Relaxed crystal structures

Ti7WN8 (Fm-3m), relaxed in r2SCAN:
{"group": "Fm-3m", "cell": {"a": 8.484}, "sites": [["Ti", "4a", 0, 0, 0], ["Ti", "24d", 0, 0.25, 0.25], ["W", "4b", 0.5, 0.5, 0.5], ["N", "8c", 0.25, 0.25, 0.25], ["N", "24e", 0.247, 0, 0]]}

Ti2Al2N (P-3m1), relaxed in r2SCAN:
{"group": "P-3m1", "cell": {"a": 2.956, "c": 9.041}, "sites": [["N", "1a", 0, 0, 0], ["Ti", "2d", "1/3", "2/3", 0.1311], ["Al", "2d", "2/3", "1/3", 0.3755]]}

Ti2Al2N (R-3m), relaxed in r2SCAN:
{"group": "R-3m", "cell": {"a": 2.958, "c": 27.487}, "sites": [["N", "3a", 0, 0, 0], ["Ti", "6c", 0, 0, 0.3759], ["Al", "6c", 0, 0, 0.2088]]}

Ga2Ti4N3 (P-3m1), relaxed in r2SCAN:
{"group": "P-3m1", "cell": {"a": 2.991, "c": 13.824}, "sites": [["N", "1a", 0, 0, 0], ["Ti", "2d", "1/3", "2/3", 0.0904], ["N", "2d", "2/3", "1/3", 0.1786], ["Ti", "2c", 0, 0, 0.2592], ["Ga", "2d", "1/3", "2/3", 0.4183]]}

Ga2Ti4N3 (R-3m), relaxed in r2SCAN:
{"group": "R-3m", "cell": {"a": 2.993, "c": 41.86}, "sites": [["N", "3a", 0, 0, 0], ["Ti", "6c", 0, 0, 0.3632], ["N", "6c", 0, 0, 0.2744], ["Ti", "6c", 0, 0, 0.0859], ["Ga", "6c", 0, 0, 0.4706]]}

TiGaAl2 (I4/mmm), relaxed in r2SCAN:
{"group": "I4/mmm", "cell": {"a": 3.793, "c": 8.684}, "sites": [["Ti", "2a", 0, 0, 0], ["Ga", "2b", 0, 0, 0.5], ["Al", "4d", 0, 0.5, 0.25]]}

Mg2Ti4N3 (R-3m), relaxed in r2SCAN:
{"group": "R-3m", "cell": {"a": 3.022, "c": 44.067}, "sites": [["N", "3a", 0, 0, 0], ["Ti", "6c", 0, 0, 0.3052], ["N", "6c", 0, 0, 0.389], ["Ti", "6c", 0, 0, 0.0806], ["Mg", "6c", 0, 0, 0.1965]]}

Ti2Al5Ge (P-4m2), relaxed in r2SCAN:
{"group": "P-4m2", "cell": {"a": 3.809, "c": 8.526}, "sites": [["Ge", "1a", 0, 0, 0], ["Al", "1b", 0.5, 0.5, 0], ["Al", "1c", 0.5, 0.5, 0.5], ["Al", "1d", 0, 0, 0.5], ["Ti", "2g", 0, 0.5, 0.2457], ["Al", "2g", 0, 0.5, 0.7391]]}

Ti2GaAl4Si (Cmmm), relaxed in PBEsol:
{"group": "Cmmm", "cell": {"a": 5.29, "b": 8.609, "c": 5.294}, "sites": [["Si", "2a", 0, 0, 0], ["Ti", "2b", 0.5, 0, 0], ["Ga", "2c", 0.5, 0, 0.5], ["Ti", "2d", 0, 0, 0.5], ["Al", "8m", 0.25, 0.25, 0.249]]}

Ti2GaAl4Ge (Cmmm), relaxed in PBEsol:
{"group": "Cmmm", "cell": {"a": 5.324, "b": 8.688, "c": 5.326}, "sites": [["Ge", "2a", 0, 0, 0], ["Ti", "2b", 0.5, 0, 0], ["Ga", "2c", 0.5, 0, 0.5], ["Ti", "2d", 0, 0, 0.5], ["Al", "8m", 0.25, 0.25, 0.2508]]}

Ti2GaAl4Ge (C2/m), relaxed in PBEsol:
{"group": "C2/m", "cell": {"a": 9.478, "b": 3.762, "c": 7.535, "beta": 113.45}, "sites": [["Ge", "2a", 0, 0, 0], ["Ga", "2c", 0, 0, 0.5], ["Ti", "4i", 0.5017, 0, 0.2441], ["Al", "4i", 0.2534, 0, 0.3769], ["Al", "4i", 0.2465, 0, 0.873]]}

Ti2GaAl4Ge (C2/m), relaxed in r2SCAN:
{"group": "C2/m", "cell": {"a": 9.501, "b": 3.773, "c": 7.558, "beta": 113.46}, "sites": [["Ge", "2a", 0, 0, 0], ["Ga", "2c", 0, 0, 0.5], ["Ti", "4i", 0.5017, 0, 0.2443], ["Al", "4i", 0.2535, 0, 0.377], ["Al", "4i", 0.2464, 0, 0.8729]]}

TiAl2Si (Pmma), relaxed in r2SCAN:
{"group": "Pmma", "cell": {"a": 3.726, "b": 3.766, "c": 8.658}, "sites": [["Ti", "2e", 0.25, 0, 0.1386], ["Si", "2f", 0.25, 0.5, 0.9008], ["Al", "2f", 0.25, 0.5, 0.3816], ["Al", "2e", 0.25, 0, 0.6306]]}

TiAl2Si (P42/mmc), relaxed in r2SCAN:
{"group": "P4_2/mmc", "cell": {"a": 3.762, "c": 8.256}, "sites": [["Ti", "2c", 0, 0.5, 0], ["Al", "2d", 0, 0.5, 0.5], ["Si", "2e", 0, 0, 0.25], ["Al", "2f", 0.5, 0.5, 0.25]]}
